Relaxed surfaces of MgPo (R-3m)

Miller indices refer to the conventional cell with roughly a = 4.3 Å, c = 31.6 Å. A slab's termination, or an adsorbate's site, needn't be the most stable one. Unless it was free, the lattice is the bulk crystal's, which may come from another functional.

A (01-15) slab (30 Mg and 30 Po atoms), relaxed in r2SCAN+rVV10:
60
Lattice="8.655 0 0 2.1638 12.2382 0 0 0 30.4342" pbc="T T F"
Mg 6.479 0.985 8.148
Po 8.651 10.474 8.178
Po 4.299 10.726 8.193
Po 4.379 6.353 8.617
Po 8.622 6.515 8.659
Mg 2.341 8.587 8.83
Mg 6.294 8.654 8.84
Po 4.208 2.289 9.041
Po 8.771 2.283 9.014
Mg 2.105 4.558 9.2
Mg 6.532 4.28 9.306
Mg 2.292 11.549 10.245
Mg 6.332 11.592 10.228
Mg 4.325 6.698 11.667
Mg 8.661 6.726 11.657
Po 2.175 8.867 11.725
Po 6.477 8.884 11.731
Mg 4.369 2.414 12.101
Mg 8.615 2.405 12.102
Po 2.163 4.561 12.091
Po 6.492 0.239 12.2
Po 6.498 4.616 12.16
Po 2.158 0.306 12.298
Mg 4.326 9.756 13.671
Mg 8.656 9.751 13.668
Po 4.318 6.943 14.845
Po 8.663 6.945 14.842
Po 4.328 2.674 15.217
Po 8.655 2.674 15.217
Mg 2.161 4.812 15.181
Mg 6.492 4.812 15.156
Mg 2.163 0.536 15.278
Mg 6.494 0.537 15.253
Po 2.156 10.642 15.592
Po 6.501 10.643 15.589
Mg 2.163 7.835 16.766
Mg 6.493 7.83 16.763
Po 6.497 5.043 18.136
Po 2.163 5.109 18.234
Po 2.157 0.732 18.274
Po 6.492 0.787 18.343
Mg 4.286 2.935 18.333
Mg 8.695 2.944 18.332
Po 4.342 8.702 18.704
Po 8.644 8.72 18.709
Mg 2.158 10.86 18.778
Mg 6.493 10.888 18.767
Mg 4.486 5.995 20.207
Mg 8.526 6.037 20.189
Mg 2.123 1.068 21.128
Mg 6.55 0.791 21.235
Po 4.447 3.059 21.393
Po 8.539 3.065 21.42
Mg 4.524 8.933 21.594
Mg 8.478 9 21.604
Po 2.197 11.072 21.775
Po 6.44 11.233 21.817
Po 6.52 6.861 22.241
Mg 2.176 4.364 22.286
Po 2.168 7.113 22.256

A (01-15) slab (15 Mg and 15 Po atoms), relaxed in r2SCAN+rVV10 with the first 12 atoms held:
30
Lattice="4.3275 0 0 2.1638 12.2382 0 0 0 29.1793" pbc="T T F"
Mg 2.164 7.837 12.351
Po 2.164 5.056 13.606
Mg 4.328 2.911 13.785
Po 2.164 0.761 13.962
Mg 2.164 10.85 14.139
Po 4.328 8.705 14.319
Mg 4.328 5.924 15.574
Po 4.328 3.143 16.829
Mg 2.164 0.998 17.008
Po 2.164 11.087 17.185
Mg 4.328 8.937 17.362
Po 2.164 6.792 17.542
Po 2.152 8.666 6.961
Po 2.171 4.396 7.34
Mg 4.317 6.669 7.522
Po 2.153 0.221 7.646
Mg 4.321 2.234 7.914
Mg 4.315 9.652 8.784
Mg 2.164 4.738 10.238
Mg 2.162 0.411 10.533
Po 4.327 6.905 10.486
Po 4.328 2.622 10.876
Po 2.161 10.586 11.1
Mg 2.149 4.107 18.72
Mg 2.203 10.776 20.017
Po 2.144 0.84 20.208
Mg 2.223 7.046 20.397
Po 4.372 9.047 20.895
Mg 4.306 2.366 20.996
Po 4.386 5.062 21.013

A (01-18) slab (15 Mg and 15 Po atoms), relaxed in r2SCAN+rVV10:
30
Lattice="4.3275 0 0 0 14.5133 0 0 0 26.4025" pbc="T T F"
Po 0 4.956 7.094
Po 0 9.294 7.575
Mg 2.164 6.85 7.671
Mg 0 2.116 8.101
Po 0 13.649 8.116
Mg 2.164 11.348 8.168
Po 2.164 2.546 9.944
Mg 0 4.811 10.093
Mg 2.164 14.001 10.362
Mg 0 8.998 10.549
Po 2.164 6.857 10.593
Po 2.164 11.056 11.094
Po 0 14.392 12.558
Mg 2.164 1.999 12.889
Po 0 4.19 13.201
Mg 0 11.447 13.201
Mg 2.164 6.382 13.513
Po 0 8.502 13.844
Po 2.164 11.838 15.309
Po 2.164 1.524 15.809
Mg 0 13.896 15.854
Mg 2.164 8.894 16.041
Mg 0 3.57 16.309
Po 2.164 5.835 16.459
Mg 2.164 11.547 18.234
Mg 0 6.265 18.302
Po 0 9.245 18.287
Mg 2.164 1.531 18.731
Po 0 13.601 18.828
Po 0 3.425 19.309

A (01-12) slab (12 Mg and 12 Po atoms), relaxed in r2SCAN+rVV10:
24
Lattice="4.3275 0 0 0 10.8166 0 0 0 28.499" pbc="T T F"
Po 0 2.187 7.068
Mg 2.164 0.359 8.146
Po 0 8.992 8.64
Mg 2.164 3.351 8.783
Mg 2.164 7.251 9.804
Po 0 5.098 10.202
Po 2.164 1.348 10.956
Mg 0 10.085 11.434
Mg 0 2.836 12.46
Po 2.164 8.238 12.54
Mg 0 6.157 13.061
Po 2.164 4.259 14.029
Po 0 0.498 14.47
Mg 2.164 9.417 15.438
Mg 2.164 1.921 16.039
Po 0 7.335 15.959
Mg 2.164 5.488 17.065
Po 0 3.409 17.543
Po 2.164 10.475 18.297
Mg 0 8.323 18.695
Mg 0 1.406 19.716
Po 2.164 6.581 19.859
Mg 0 4.398 20.353
Po 2.164 2.57 21.431

A (1 1 -2 18) slab (24 Mg and 24 Po atoms), relaxed in r2SCAN+rVV10:
48
Lattice="7.4955 0 0 2.4985 16.7124 0 0 0 23.8638" pbc="T T F"
Po 4.617 15.598 6.91
Po 7.623 4.46 7.011
Po 2.311 10.082 6.956
Mg 3.396 12.821 7.535
Mg 1.235 1.635 7.554
Mg 1.156 7.196 7.59
Po 3.845 2.673 8.261
Po 6.153 8.272 8.417
Po 8.477 13.97 8.475
Mg 6.881 16.456 8.548
Mg 5.334 5.326 8.641
Mg 7.625 10.985 8.666
Mg 3.563 9.526 9.579
Mg 1.266 3.932 9.748
Mg 3.625 15.172 9.742
Po 5.02 12.157 9.829
Po 2.729 6.606 9.888
Po 7.374 1.136 10.04
Mg 4.766 2.122 11.058
Mg 7.459 7.677 11.096
Po 8.738 10.503 11.335
Mg 7.528 13.346 11.255
Po 6.132 16.035 11.315
Po 6.273 4.873 11.359
Po 2.472 3.339 12.505
Po 5.111 8.889 12.549
Po 2.506 14.421 12.529
Mg 3.715 11.578 12.609
Mg 1.285 0.535 12.768
Mg 3.979 6.09 12.806
Po 1.371 7.076 13.824
Po 6.016 1.606 13.976
Po 6.223 12.767 14.035
Mg 7.479 4.28 14.116
Mg 7.618 9.752 14.122
Mg 7.68 15.399 14.285
Mg 3.411 2.886 15.223
Mg 3.618 13.94 15.198
Mg 4.363 8.468 15.316
Po 2.766 10.954 15.389
Po 5.09 16.653 15.447
Po 4.9 5.539 15.603
Mg 7.588 1.016 16.274
Mg 7.51 6.577 16.31
Mg 7.847 12.103 16.329
Po 1.122 3.752 16.853
Po 8.933 14.842 16.908
Po 6.627 9.326 16.953

A (0 1 -1 11) slab (30 Mg and 30 Po atoms), relaxed in r2SCAN+rVV10 with the first 18 atoms held:
60
Lattice="8.655 0 0 2.1638 17.3087 0 0 0 25.7136" pbc="T T F"
Mg 4.328 9.297 11.081
Mg 8.655 9.297 11.081
Po 2.164 11.358 11.717
Po 6.491 11.358 11.717
Mg 4.328 13.419 12.353
Mg 8.655 13.419 12.353
Po 4.328 4.264 12.728
Po 8.655 4.264 12.728
Mg 4.328 1.216 12.857
Mg 8.655 1.216 12.857
Po 2.164 15.476 12.986
Po 6.491 15.476 12.986
Mg 2.164 6.322 13.36
Mg 6.491 6.322 13.36
Po 4.328 8.383 13.996
Po 8.655 8.383 13.996
Mg 2.164 10.443 14.632
Mg 6.491 10.443 14.632
Po 8.668 0.426 6.783
Mg 1.829 2.266 7.994
Mg 6.852 2.265 8.002
Po 4.342 4.05 8.064
Po 4.348 9.965 8.057
Po 8.644 10.16 8.069
Po 8.669 4.49 8.447
Mg 4.332 7.066 8.565
Mg 8.659 7.367 8.624
Mg 2.244 11.829 8.882
Mg 6.425 11.917 8.865
Po 4.327 14.125 9.301
Mg 2.149 16.312 9.321
Po 8.673 14.211 9.359
Mg 6.5 16.018 10.158
Po 2.204 7.202 10.505
Po 6.459 7.203 10.511
Po 2.19 1.009 10.634
Mg 2.287 4.112 10.604
Mg 6.361 4.12 10.596
Po 6.467 1.061 10.659
Po 2.138 1.423 15.079
Po 6.516 1.37 15.054
Mg 4.205 15.628 15.109
Mg 8.785 15.621 15.118
Po 4.287 12.538 15.209
Po 8.687 12.538 15.203
Mg 8.646 3.722 15.556
Mg 4.342 3.428 16.393
Po 6.473 5.53 16.355
Po 2.165 5.616 16.412
Mg 8.721 7.823 16.848
Mg 4.248 7.911 16.831
Mg 6.488 12.373 17.089
Mg 2.16 12.674 17.149
Po 6.477 15.251 17.266
Po 6.502 9.58 17.645
Mg 2.499 0.165 17.72
Mg 6.13 0.167 17.712
Po 2.144 9.775 17.657
Po 2.149 15.69 17.65
Po 4.315 2.005 18.931
